Relaxed structures: AuAl with Pd on 3 of 12 Au sites

The cell and atoms relaxed within their starting symmetry. The learned potential PET-MAD chose the sites of any additives.

The crystal (Al4Au3Pd), relaxed in r2SCAN:
{"group": "Pm", "cell": {"a": 5.989, "b": 3.532, "c": 6.331, "beta": 90.4}, "sites": [["Al", "1a", 0.1729, 0, 0.4349], ["Al", "1a", 0.6818, 0, 0.0676], ["Al", "1b", 0.3111, 0.5, 0.9199], ["Al", "1b", 0.8296, 0.5, 0.581], ["Au", "1a", 0.5107, 0, 0.6879], ["Au", "1b", 0.4944, 0.5, 0.3084], ["Au", "1b", 0.9924, 0.5, 0.1871], ["Pd", "1a", 0.0071, 0, 0.8133]]}
